Relaxed structures from a DFT study of an adlayer of CH3 on Al/Sc-terminated Al3Sc(111)

They can include metastable forms and reference structures, such as a clean host or a free molecule. Learned potentials proposed many of the starting structures, and made any amorphous part.

A slab (Al48C14H42Sc16), relaxed in rev-vdW-DF2 with the first 32 atoms held:
120
Lattice="11.5808 0 0 -5.7904 10.0292 0 0 0 25" pbc="T T F"
Sc 0 0 6
Al 2.895 0 6
Sc 5.79 0 6
Al 8.686 0 6
Al -1.448 2.507 6
Al 1.448 2.507 6
Al 4.343 2.507 6
Al 7.238 2.507 6
Sc -2.895 5.015 6
Al 0 5.015 6
Sc 2.895 5.015 6
Al 5.79 5.015 6
Al -4.343 7.522 6
Al -1.448 7.522 6
Al 1.448 7.522 6
Al 4.343 7.522 6
Al 1.448 0.836 8.364
Al 4.343 0.836 8.364
Al 7.238 0.836 8.364
Al 10.133 0.836 8.364
Sc 0 3.343 8.364
Al 2.895 3.343 8.364
Sc 5.79 3.343 8.364
Al 8.686 3.343 8.364
Al -1.448 5.85 8.364
Al 1.448 5.85 8.364
Al 4.343 5.85 8.364
Al 7.238 5.85 8.364
Sc -2.895 8.358 8.364
Al 0 8.358 8.364
Sc 2.895 8.358 8.364
Al 5.79 8.358 8.364
Al 5.795 1.62 10.607
Al 1.519 4.225 10.668
Al 4.401 4.164 10.707
Al 7.291 4.212 10.671
Al 2.907 6.731 10.724
Sc 5.774 6.664 10.694
Al -4.349 9.215 10.742
Al -1.429 9.172 10.698
Al 1.48 9.16 10.714
Al -0.016 1.681 10.761
Sc 2.92 1.669 10.819
Al -1.418 4.147 10.806
Al -2.911 6.665 10.806
Al 4.343 9.244 10.764
Sc 8.682 1.671 10.914
Sc -0.011 6.653 10.896
Al 6.848 2.729 12.801
Al 1.42 2.764 12.893
Sc 5.745 0.129 12.968
Sc 3.104 5.078 13.012
Al 7.236 7.439 13.016
Al 4.389 7.735 12.965
H 8.841 0.837 13.14
Sc -2.875 4.993 13.139
Al 1.539 7.602 13.1
Al -2.957 9.874 13.115
Sc 0.058 0.107 13.191
Al -1.393 7.6 13.442
Al 4.273 2.47 13.457
C 7.856 1.096 13.607
Al -1.198 2.73 13.572
Al 0.249 5.143 13.605
H 7.571 0.033 13.894
H 4.722 5.048 14.49
H 8.095 1.552 14.577
H 6.915 5.127 14.589
C 7.197 6.204 14.682
C 4.17 4.12 14.777
C 1.863 0.064 14.972
H 6.266 6.672 15.04
H 5.227 0.14 15.148
H 10.609 0.124 15.093
C 4.972 1.221 15.077
C 10.587 1.241 15.09
C 9.356 3.825 15.126
H 3.199 4.417 15.234
H -2.237 4.921 15.277
Al 3.208 7.957 15.337
H -4.816 9.513 15.291
H 1.814 1.059 15.443
H 8.396 3.42 15.493
H 7.92 6.326 15.499
C -1.255 7.603 15.499
H -3.119 9.546 15.482
H 9.639 1.411 15.613
H 5.789 1.771 15.575
H 4.757 3.716 15.611
C 0.671 5.015 15.621
H 4.092 1.303 15.735
H -0.196 1.586 15.765
H -0.195 7.617 15.793
H -1.465 3.523 15.858
H 0.979 3.982 15.861
H 1.499 5.678 15.918
H -1.718 8.5 15.936
H -1.717 6.743 16.006
H 7.443 0.02 16.096
H -0.177 5.272 16.27
H 4.834 6.069 16.384
C 2.275 9.257 16.524
C 4.117 6.817 16.742
H 6.707 4.232 16.938
H 1.626 8.648 17.18
H 3.027 9.728 17.182
H 4.618 7.603 17.337
H 3.339 6.339 17.357
H -4.174 7.566 17.414
H 5.369 3.5 17.872
C 6.237 4.178 17.934
C 7.09 7.418 18.46
H 6.97 3.685 18.597
Al 5.768 5.96 18.67
H 6.713 8.387 18.829
H -3.572 7.199 19.033
H 3.608 5.334 19.973
C 4.433 6.05 20.115
H 3.99 7.053 20.218
H 4.895 5.808 21.088

A slab (Al48C14H42Sc16), relaxed in rev-vdW-DF2 with the first 32 atoms held:
120
Lattice="11.5808 0 0 -5.7904 10.0292 0 0 0 25" pbc="T T F"
Sc 0 0 6
Al 2.895 0 6
Sc 5.79 0 6
Al 8.686 0 6
Al -1.448 2.507 6
Al 1.448 2.507 6
Al 4.343 2.507 6
Al 7.238 2.507 6
Sc -2.895 5.015 6
Al 0 5.015 6
Sc 2.895 5.015 6
Al 5.79 5.015 6
Al -4.343 7.522 6
Al -1.448 7.522 6
Al 1.448 7.522 6
Al 4.343 7.522 6
Al 1.448 0.836 8.364
Al 4.343 0.836 8.364
Al 7.238 0.836 8.364
Al 10.133 0.836 8.364
Sc 0 3.343 8.364
Al 2.895 3.343 8.364
Sc 5.79 3.343 8.364
Al 8.686 3.343 8.364
Al -1.448 5.85 8.364
Al 1.448 5.85 8.364
Al 4.343 5.85 8.364
Al 7.238 5.85 8.364
Sc -2.895 8.358 8.364
Al 0 8.358 8.364
Sc 2.895 8.358 8.364
Al 5.79 8.358 8.364
Sc 8.679 1.657 10.716
Al 1.457 4.159 10.704
Al 4.315 4.196 10.711
Al 7.286 4.187 10.726
Al 2.871 6.718 10.69
Al -4.364 9.244 10.679
Al 1.402 9.226 10.703
Al 4.355 9.177 10.718
Al 0.008 1.708 10.784
Sc 2.885 1.704 10.771
Al 5.739 1.734 10.804
Al -1.433 4.194 10.751
Al -2.899 6.667 10.763
Sc 0.012 6.653 10.823
Sc 5.799 6.705 10.774
Al -1.46 9.219 10.76
Al 10.142 2.381 12.99
Al 7.315 2.61 13.01
Al 5.674 4.946 12.959
Sc 2.877 5.098 12.991
Al -3.039 9.966 12.973
Al 2.694 9.984 13.002
Al -4.223 7.497 13.133
Al 1.507 7.473 13.073
Al 4.361 7.606 13.064
Al -1.423 7.66 13.078
Sc -0.061 10.025 13.107
Sc 5.733 9.99 13.097
Al 0.024 4.86 13.235
Sc -2.837 5.013 13.21
H 2.397 3.087 13.826
H 0.8 2.892 14.33
C 1.553 3.675 14.258
H 4.737 3.156 14.688
C 4.754 4.259 14.705
C -0.799 1.564 14.841
C 7.475 0.179 14.902
H 0.227 1.174 15.03
C 7.737 3.25 14.962
C 1.959 6.753 14.985
C 4.875 8.399 14.955
C -1.038 8.578 14.971
H 6.568 0.786 15.118
H 3.779 4.596 15.094
C -0.993 5.12 15.076
C 7.564 6.708 15.065
H 2.759 6.018 15.175
H 5.798 8.955 15.222
H -1.103 9.669 15.178
H 1.796 3.986 15.297
H 7.708 4.309 15.263
H 8.251 0.764 15.412
H 10.097 0.898 15.38
H -0.804 2.504 15.414
H 6.833 2.854 15.445
H -1.92 4.618 15.391
H -1.962 8.215 15.448
H 8.584 2.783 15.481
H 5.486 4.608 15.451
H -1.011 6.127 15.511
H -3.124 6.2 15.453
H 6.685 6.198 15.481
H 1.082 6.393 15.539
H 5.016 7.432 15.464
H 2.34 7.64 15.507
H 4.041 8.892 15.475
H 1.566 9.284 15.48
H -3.981 7.695 15.56
H -0.197 8.185 15.561
H -0.236 4.566 15.653
H 2.26 0.425 15.947
C 2.025 0.591 17.016
H 1.051 0.117 17.225
H 6.006 1.718 17.463
Al 2.065 2.525 17.466
H 3.762 6.324 17.504
H 2.797 0.044 17.584
H -0.535 2.849 17.734
Al 4.362 3.769 17.656
H 5.523 6.119 17.716
H 6.925 3.19 17.887
C 5.967 2.665 18.028
H 0.299 4.404 18.015
C 4.536 5.713 17.995
C 0.378 3.313 18.141
H 5.915 2.377 19.095
H 4.425 5.886 19.082
H 0.359 3.128 19.232

A slab (Al48C14H42Sc16), relaxed in rev-vdW-DF2 with the first 32 atoms held:
120
Lattice="11.5808 0 0 -5.7904 10.0292 0 0 0 25" pbc="T T F"
Sc 0 0 6
Al 2.895 0 6
Sc 5.79 0 6
Al 8.686 0 6
Al -1.448 2.507 6
Al 1.448 2.507 6
Al 4.343 2.507 6
Al 7.238 2.507 6
Sc -2.895 5.015 6
Al 0 5.015 6
Sc 2.895 5.015 6
Al 5.79 5.015 6
Al -4.343 7.522 6
Al -1.448 7.522 6
Al 1.448 7.522 6
Al 4.343 7.522 6
Al 1.448 0.836 8.364
Al 4.343 0.836 8.364
Al 7.238 0.836 8.364
Al 10.133 0.836 8.364
Sc 0 3.343 8.364
Al 2.895 3.343 8.364
Sc 5.79 3.343 8.364
Al 8.686 3.343 8.364
Al -1.448 5.85 8.364
Al 1.448 5.85 8.364
Al 4.343 5.85 8.364
Al 7.238 5.85 8.364
Sc -2.895 8.358 8.364
Al 0 8.358 8.364
Sc 2.895 8.358 8.364
Al 5.79 8.358 8.364
Al 7.305 4.243 10.627
Al 5.766 1.617 10.67
Al -0.002 1.692 10.746
Sc 8.721 1.656 10.687
Al 1.476 4.155 10.673
Al 4.381 4.178 10.738
Al -2.881 6.68 10.714
Al 2.902 6.652 10.727
Al -4.322 9.188 10.735
Al -1.412 9.203 10.741
Al 1.458 9.18 10.745
Al 4.341 9.158 10.678
Sc 2.871 1.658 10.841
Al -1.387 4.166 10.84
Sc 0.028 6.662 10.823
Sc 5.827 6.686 10.875
Al 7.146 2.645 12.66
Al 4.446 2.473 13.006
Al 4.256 7.595 13.039
Al -1.513 7.705 12.972
Al 2.776 10.024 12.991
Sc 5.658 10.025 12.954
Sc 5.827 0.036 13.12
Sc 2.852 4.901 13.057
Sc 8.594 5.05 13.117
Al 1.371 2.367 13.158
Al -0.154 5.103 13.248
Al 1.513 7.443 13.276
Al -4.301 7.646 13.327
Al 9.81 2.439 13.378
Al 5.75 5.035 13.396
Al 2.895 0.091 13.559
C 1.2 4.006 14.32
C 0.558 1.1 14.719
C 7.65 0.351 14.841
H -0.545 1.036 14.761
H 7.875 3.78 14.847
C -1.012 8.347 14.846
H 0.928 0.083 14.925
C 5.155 2.024 14.876
C -1.428 5.425 14.922
C 4.464 8.411 14.916
H 1.965 4.431 14.993
C 7.174 4.623 14.977
C 4.341 5.124 14.998
H -2.168 6.227 15.046
H 7.523 1.393 15.139
H 6.029 2.615 15.141
H 0.479 3.635 15.057
H 3.37 5.628 15.083
H -0.554 9.283 15.186
H 5.037 9.283 15.234
H 5.356 1.023 15.261
H -0.41 7.57 15.298
H 3.45 8.573 15.268
H 1.052 9.799 15.3
H 8.519 0.003 15.407
H -1.799 4.544 15.443
C 1.66 7.142 15.362
C -4.363 7.591 15.413
H -1.976 8.352 15.358
H 4.322 2.364 15.501
C 9.72 2.413 15.508
H -0.574 5.758 15.521
H 4.861 7.592 15.52
H 0.826 1.694 15.589
H 4.276 4.187 15.564
H 6.418 4.212 15.65
H 7.675 5.388 15.573
H 4.976 5.789 15.596
C 2.983 0.432 15.656
H 1.057 6.297 15.718
H 2.67 6.949 15.729
H 6.521 6.832 15.776
H 9.719 1.393 15.915
H 2.708 1.475 15.868
H -0.975 2.899 15.94
H -3.392 7.356 15.873
H 1.334 8.028 15.921
H -4.692 8.532 15.862
H 8.845 2.9 15.959
H 3.941 0.266 16.148
H -3.52 9.837 16.206
H 2.15 2.957 17.626
H 2.239 4.749 17.605
H 0.649 3.933 17.743
C 1.71 3.882 18.02
H 1.8 3.889 19.112

A slab (Al48C14H42Sc16), relaxed in rev-vdW-DF2 with the first 32 atoms held:
120
Lattice="11.5808 0 0 -5.7904 10.0292 0 0 0 25" pbc="T T F"
Sc 0 0 6
Al 2.895 0 6
Sc 5.79 0 6
Al 8.686 0 6
Al -1.448 2.507 6
Al 1.448 2.507 6
Al 4.343 2.507 6
Al 7.238 2.507 6
Sc -2.895 5.015 6
Al 0 5.015 6
Sc 2.895 5.015 6
Al 5.79 5.015 6
Al -4.343 7.522 6
Al -1.448 7.522 6
Al 1.448 7.522 6
Al 4.343 7.522 6
Al 1.448 0.836 8.364
Al 4.343 0.836 8.364
Al 7.238 0.836 8.364
Al 10.133 0.836 8.364
Sc 0 3.343 8.364
Al 2.895 3.343 8.364
Sc 5.79 3.343 8.364
Al 8.686 3.343 8.364
Al -1.448 5.85 8.364
Al 1.448 5.85 8.364
Al 4.343 5.85 8.364
Al 7.238 5.85 8.364
Sc -2.895 8.358 8.364
Al 0 8.358 8.364
Sc 2.895 8.358 8.364
Al 5.79 8.358 8.364
Al 4.316 4.22 10.65
Al -0.017 1.692 10.696
Al -1.484 4.21 10.732
Al 1.457 4.182 10.692
Al 7.237 4.16 10.749
Al -2.916 6.662 10.714
Sc -0.016 6.697 10.729
Sc 5.795 6.705 10.719
Al -1.399 9.214 10.733
Al 4.365 9.175 10.721
Sc 8.704 1.632 10.82
Sc 2.908 1.704 10.806
Al 5.794 1.651 10.764
Al 2.904 6.73 10.756
Al -4.353 9.232 10.761
Al 1.483 9.204 10.753
Al 5.627 4.964 12.892
Al 1.436 2.681 13.018
Al -0.191 5.03 13.027
Sc 2.844 5.005 13.035
Al 1.444 7.392 12.985
Al -4.25 7.476 13.035
Al -1.45 7.693 13.045
Al 2.821 0.035 13.086
Sc 0.027 0.113 13.072
Al -1.367 2.479 13.082
Al 7.228 2.635 13.071
Sc 8.626 5.021 13.171
Al 2.911 9.909 13.204
Sc 0.08 10.006 13.182
Al 4.463 2.49 13.265
H 3.818 7.803 14.028
H 5.346 8.394 14.057
C 4.308 8.746 14.278
C 2.163 6.614 14.812
C 1.949 3.543 14.884
C -1.064 5.221 14.948
H 3.178 6.166 14.937
C 7.627 0.07 15.014
C -0.941 1.831 15.024
C 7.601 3.413 14.985
C 7.267 6.822 15.037
C -0.841 8.395 14.975
C -3.958 10.019 14.95
H 2.864 4.116 15.132
H -2.015 5.729 15.196
H -4.867 9.44 15.189
H 6.719 0.631 15.271
H 10.891 0.794 15.294
C 4.594 2.018 15.297
H 8.461 4.003 15.343
H 7.499 5.779 15.296
H 6.194 6.957 15.263
H -0.893 9.454 15.29
H 2.128 2.607 15.425
H 6.689 3.875 15.388
H 1.118 4.041 15.399
H -0.341 5.9 15.418
H 1.475 6.002 15.405
H 2.281 7.553 15.364
H 4.235 8.9 15.368
H 8.43 0.657 15.481
H 1.729 0.94 15.487
H -0.161 2.452 15.478
H 7.73 2.469 15.532
H -1.047 4.292 15.534
H -1.724 7.953 15.466
H 0.028 7.954 15.481
H -3.179 9.457 15.487
H 9.715 2.034 15.584
H 1.785 9.168 15.592
H 3.828 1.349 15.708
H 5.558 1.695 15.703
H -3.696 7.484 15.661
H 4.436 3.008 15.755
H 4.287 6.027 16.968
H 5.268 4.55 17.159
H 5.637 9.036 17.483
C 5.071 5.549 17.579
H 8.535 4.806 17.743
Al 6.695 6.66 17.742
H -2.29 6.414 17.876
H -4.224 9.193 17.912
C 6.45 8.589 18.08
C -3.16 5.81 18.184
H 4.628 5.386 18.578
H 6.168 8.733 19.138
H -3.076 5.682 19.278

A slab (Al48C16H48Sc16), relaxed in rev-vdW-DF2 with the first 32 atoms held:
128
Lattice="11.5808 0 0 -5.7904 10.0292 0 0 0 25" pbc="T T F"
Sc 0 0 6
Al 2.895 0 6
Sc 5.79 0 6
Al 8.686 0 6
Al -1.448 2.507 6
Al 1.448 2.507 6
Al 4.343 2.507 6
Al 7.238 2.507 6
Sc -2.895 5.015 6
Al 0 5.015 6
Sc 2.895 5.015 6
Al 5.79 5.015 6
Al -4.343 7.522 6
Al -1.448 7.522 6
Al 1.448 7.522 6
Al 4.343 7.522 6
Al 1.448 0.836 8.364
Al 4.343 0.836 8.364
Al 7.238 0.836 8.364
Al 10.133 0.836 8.364
Sc 0 3.343 8.364
Al 2.895 3.343 8.364
Sc 5.79 3.343 8.364
Al 8.686 3.343 8.364
Al -1.448 5.85 8.364
Al 1.448 5.85 8.364
Al 4.343 5.85 8.364
Al 7.238 5.85 8.364
Sc -2.895 8.358 8.364
Al 0 8.358 8.364
Sc 2.895 8.358 8.364
Al 5.79 8.358 8.364
Al -1.425 4.164 10.747
Al 1.501 4.185 10.715
Al 4.365 4.164 10.747
Al 7.291 4.186 10.715
Al -2.933 6.712 10.696
Al 2.857 6.712 10.696
Al -1.4 9.223 10.683
Al 4.39 9.223 10.683
Al 0.021 1.589 10.767
Al 5.811 1.59 10.767
Sc 2.906 1.658 10.753
Sc 8.696 1.657 10.753
Sc -0.027 6.676 10.794
Sc 5.763 6.676 10.794
Al -4.355 9.16 10.866
Al 1.435 9.16 10.864
Al 4.516 2.136 13.029
Al 10.307 2.132 13.029
Al 1.557 2.673 12.975
Al 7.347 2.673 12.975
Al -0.063 4.934 13.016
Al 5.727 4.935 13.016
Al -1.548 7.787 12.955
Al 4.242 7.788 12.956
Sc -2.877 5.162 13.111
Sc 2.914 5.162 13.112
Al -3.334 10.026 13.23
Al 2.455 10.025 13.229
Al 1.103 7.499 13.541
Al 6.892 7.5 13.54
C -2.841 7.075 14.329
C 2.951 7.076 14.331
C 2.03 3.466 14.869
C 7.82 3.466 14.868
C -0.844 4.934 14.906
C 4.948 4.936 14.906
C -0.875 1.75 15.016
C 4.915 1.754 15.016
H -2.754 6.191 14.992
H 3.038 6.191 14.994
H 1.983 4.54 15.144
H 7.774 4.539 15.144
H -2.895 7.861 15.094
H 2.894 7.861 15.096
Sc -0.437 9.429 15.065
Sc 5.349 9.422 15.071
H 0.171 1.479 15.242
H 5.961 1.485 15.243
H -1.771 4.431 15.191
H 4.02 4.436 15.193
C 2.087 0.223 15.318
C 7.873 0.224 15.316
H -0.907 5.938 15.309
H 4.886 5.941 15.307
H 2.897 3.039 15.381
H 8.687 3.038 15.38
H 1.155 3.072 15.4
H 6.945 3.073 15.4
H -0.939 2.737 15.485
H 4.849 2.741 15.484
H -0.073 4.417 15.488
H 5.718 4.419 15.488
H 2.339 1.256 15.571
H 8.128 1.257 15.567
H 4.248 1.161 15.666
H 10.038 1.159 15.667
H 0.952 6.48 15.721
H 6.747 6.48 15.724
C 0.588 7.507 15.802
C 6.381 7.507 15.81
H -2.901 9.634 15.763
H 2.887 9.634 15.758
H 1.292 0.002 16.065
H 7.082 0.004 16.069
H -0.391 7.429 16.312
H 5.405 7.425 16.325
H -4.514 8.008 16.513
H 1.272 8.008 16.508
C -1.153 9.476 17.247
C 4.623 9.469 17.249
H -1.769 8.603 17.538
H 4.01 8.595 17.54
H 4.107 0.344 17.607
H 9.881 0.336 17.607
H -3.236 6.04 17.679
H 2.556 6.047 17.667
H -0.225 9.395 17.845
H 5.552 9.392 17.847
H 2.939 4.306 17.866
H 8.731 4.3 17.87
H -1.541 5.522 17.951
H 4.249 5.528 17.952
C -2.591 5.316 18.193
C 3.197 5.324 18.188
H -2.742 5.404 19.276
H 3.038 5.416 19.269

A slab (Al48C16H48Sc16), relaxed in rev-vdW-DF2 with the first 32 atoms held:
128
Lattice="11.5808 0 0 -5.7904 10.0292 0 0 0 25" pbc="T T F"
Sc 0 0 6
Al 2.895 0 6
Sc 5.79 0 6
Al 8.686 0 6
Al -1.448 2.507 6
Al 1.448 2.507 6
Al 4.343 2.507 6
Al 7.238 2.507 6
Sc -2.895 5.015 6
Al 0 5.015 6
Sc 2.895 5.015 6
Al 5.79 5.015 6
Al -4.343 7.522 6
Al -1.448 7.522 6
Al 1.448 7.522 6
Al 4.343 7.522 6
Al 1.448 0.836 8.364
Al 4.343 0.836 8.364
Al 7.238 0.836 8.364
Al 10.133 0.836 8.364
Sc 0 3.343 8.364
Al 2.895 3.343 8.364
Sc 5.79 3.343 8.364
Al 8.686 3.343 8.364
Al -1.448 5.85 8.364
Al 1.448 5.85 8.364
Al 4.343 5.85 8.364
Al 7.238 5.85 8.364
Sc -2.895 8.358 8.364
Al 0 8.358 8.364
Sc 2.895 8.358 8.364
Al 5.79 8.358 8.364
Al -0.022 1.642 10.67
Al 5.768 1.642 10.67
Al -1.479 4.178 10.684
Al 4.311 4.178 10.684
Al -2.918 6.656 10.67
Al 2.873 6.656 10.67
Al -4.374 9.193 10.684
Al 1.416 9.193 10.684
Sc 2.868 1.645 10.808
Sc 8.659 1.645 10.807
Al 1.387 4.108 10.816
Al 7.177 4.108 10.816
Sc -0.027 6.659 10.808
Sc 5.763 6.659 10.808
Al -1.509 9.122 10.816
Al 4.282 9.122 10.816
Al -1.356 2.511 12.925
Al 4.434 2.511 12.926
Al -4.251 7.525 12.926
Al 1.539 7.525 12.925
Sc 0.033 0.039 13.072
Sc 5.824 0.039 13.072
Sc -2.862 5.054 13.073
Sc 2.929 5.054 13.072
Al -0.006 4.994 13.222
Al 5.785 4.994 13.223
Al -2.901 10.008 13.222
Al 2.89 10.008 13.221
Al 1.621 2.553 13.313
Al 7.411 2.553 13.314
Al -1.274 7.567 13.314
Al 4.516 7.567 13.313
C -0.049 1.894 14.342
C 5.741 1.894 14.343
C -2.944 6.909 14.343
C 2.846 6.909 14.342
H -0.106 0.986 14.979
H 5.684 0.986 14.979
C 2.637 3.449 14.987
C 8.428 3.449 14.987
H -3.001 6 14.979
H 2.789 6.001 14.979
C -0.257 8.464 14.987
C 5.533 8.464 14.987
H -0.115 2.682 15.1
H 5.675 2.682 15.101
H -2.3 4.144 15.105
H 3.489 4.145 15.105
H -3.01 7.697 15.101
H 2.78 7.697 15.1
H -5.196 9.159 15.105
H 0.596 9.158 15.104
C 2.79 0.176 15.299
C 8.581 0.176 15.297
C -0.105 5.191 15.298
C 5.685 5.191 15.299
H 3.054 2.517 15.392
H 8.843 2.517 15.392
H 0.157 7.532 15.392
H 5.949 7.532 15.392
H 1.948 0.8 15.628
H 7.739 0.799 15.627
H -0.947 5.814 15.628
H 4.844 5.814 15.629
H 3.707 0.642 15.689
H 9.498 0.641 15.687
H 1.855 3.779 15.684
H 7.646 3.78 15.685
H 0.813 5.656 15.688
H 6.603 5.656 15.69
H -1.04 8.796 15.684
H 4.75 8.794 15.684
H -0.217 4.232 15.826
H 5.573 4.232 15.827
H -3.113 9.247 15.827
H 2.678 9.246 15.825
H -0.092 0.629 17.662
H 5.752 0.592 17.658
H 0.865 2.143 17.656
H 6.682 2.123 17.661
H -0.928 2.215 17.66
H 4.888 2.162 17.666
H -2.949 5.635 17.66
H 2.792 5.668 17.663
H -3.801 7.212 17.664
H -2.007 7.159 17.657
H 3.766 7.172 17.653
H 1.974 7.263 17.661
C 5.775 1.625 18.026
C -0.051 1.664 18.024
C -2.918 6.669 18.026
C 2.845 6.703 18.024
H 5.777 1.621 19.122
H -0.049 1.666 19.12
H -2.914 6.668 19.122
H 2.85 6.707 19.12

A slab (Al48C16H48Sc16), relaxed in rev-vdW-DF2 with the first 32 atoms held:
128
Lattice="11.5808 0 0 -5.7904 10.0292 0 0 0 25" pbc="T T F"
Sc 0 0 6
Al 2.895 0 6
Sc 5.79 0 6
Al 8.686 0 6
Al -1.448 2.507 6
Al 1.448 2.507 6
Al 4.343 2.507 6
Al 7.238 2.507 6
Sc -2.895 5.015 6
Al 0 5.015 6
Sc 2.895 5.015 6
Al 5.79 5.015 6
Al -4.343 7.522 6
Al -1.448 7.522 6
Al 1.448 7.522 6
Al 4.343 7.522 6
Al 1.448 0.836 8.364
Al 4.343 0.836 8.364
Al 7.238 0.836 8.364
Al 10.133 0.836 8.364
Sc 0 3.343 8.364
Al 2.895 3.343 8.364
Sc 5.79 3.343 8.364
Al 8.686 3.343 8.364
Al -1.448 5.85 8.364
Al 1.448 5.85 8.364
Al 4.343 5.85 8.364
Al 7.238 5.85 8.364
Sc -2.895 8.358 8.364
Al 0 8.358 8.364
Sc 2.895 8.358 8.364
Al 5.79 8.358 8.364
Al 4.378 4.181 10.649
Al 2.878 6.68 10.649
Al -0.033 1.655 10.729
Al 5.795 1.652 10.691
Al 1.448 4.182 10.74
Sc 5.762 6.685 10.665
Al 1.44 9.19 10.748
Sc 8.697 1.648 10.805
Sc 2.877 1.67 10.756
Al 7.279 4.201 10.774
Al -2.944 6.63 10.768
Sc -0.039 6.671 10.754
Al -4.34 9.147 10.836
Al -1.472 9.144 10.802
Al 4.336 9.142 10.837
Al -1.496 4.182 10.87
Al 4.454 2.503 12.905
Al 5.887 4.997 12.924
Al 1.461 7.466 12.924
Al 7.192 2.599 13.016
Al 1.508 2.695 13.041
Sc 3.009 5.087 13.03
Al 8.624 0.046 13.149
Al 2.846 0.1 13.133
Sc 5.774 0.001 13.152
Sc -0.018 0.056 13.188
Al -0.118 5.105 13.151
Al 4.583 7.503 13.204
Al -1.621 7.582 13.175
Al -1.411 2.534 13.306
H 8.567 4.486 14.158
Al 7.461 6.826 14.189
C 2.889 6.955 14.286
C 5.821 2.094 14.476
C 9.018 3.584 14.606
C 5.951 8.139 14.561
C 2.412 3.462 14.803
H 3.4 3.97 14.927
H 2.853 6.054 14.94
C -0.62 8.379 14.925
H 8.272 2.876 15.024
H 2.881 7.757 15.034
H -5.146 9.024 15.005
H 5.987 1.216 15.136
C -0.61 1.542 15.08
H 5.154 2.737 15.095
C 8.211 0.017 15.167
C 2.649 0.144 15.189
C -0.169 5.317 15.19
H 2.617 2.492 15.275
H 0.321 7.92 15.254
H -0.616 9.428 15.282
H -0.22 0.549 15.369
H 5.4 7.727 15.43
H 0.101 2.27 15.499
H -1.966 3.868 15.478
H 1.726 3.989 15.478
H -1.09 5.817 15.518
H 0.678 5.92 15.546
H 1.555 9.473 15.523
H 1.773 0.652 15.614
H 3.528 0.682 15.579
H 8.122 1.021 15.6
H -1.389 7.933 15.575
H -3.112 9.163 15.615
H 3.303 9.573 15.63
H 10.058 1.617 15.682
H -0.124 4.353 15.716
Sc 6.681 4.247 15.85
C 7.781 6.286 16.246
H 4.211 5.612 16.545
H -3.271 7.226 16.471
H -3.114 5.501 16.634
C 4.786 4.742 16.91
H 6.892 6.336 16.911
H 4.071 3.92 17.089
H 6.918 2.031 17.549
H 8.572 2.691 17.474
C 7.503 2.966 17.475
H -5.17 9.196 17.742
H 2.401 6.75 17.841
H 0.691 7.289 17.8
H 2.011 8.503 17.835
H -0.577 9.892 17.753
H 5.179 5.021 17.909
H 4.736 9.826 17.858
H 4.361 1.427 17.98
H 5.037 8.062 17.964
C 1.693 7.514 18.188
C 5.431 9.055 18.215
C 4.518 0.422 18.392
H 7.312 3.528 18.41
H -2.232 9.92 18.44
H 1.667 7.512 19.284
H 5.536 9.139 19.303
H 4.945 0.507 19.398
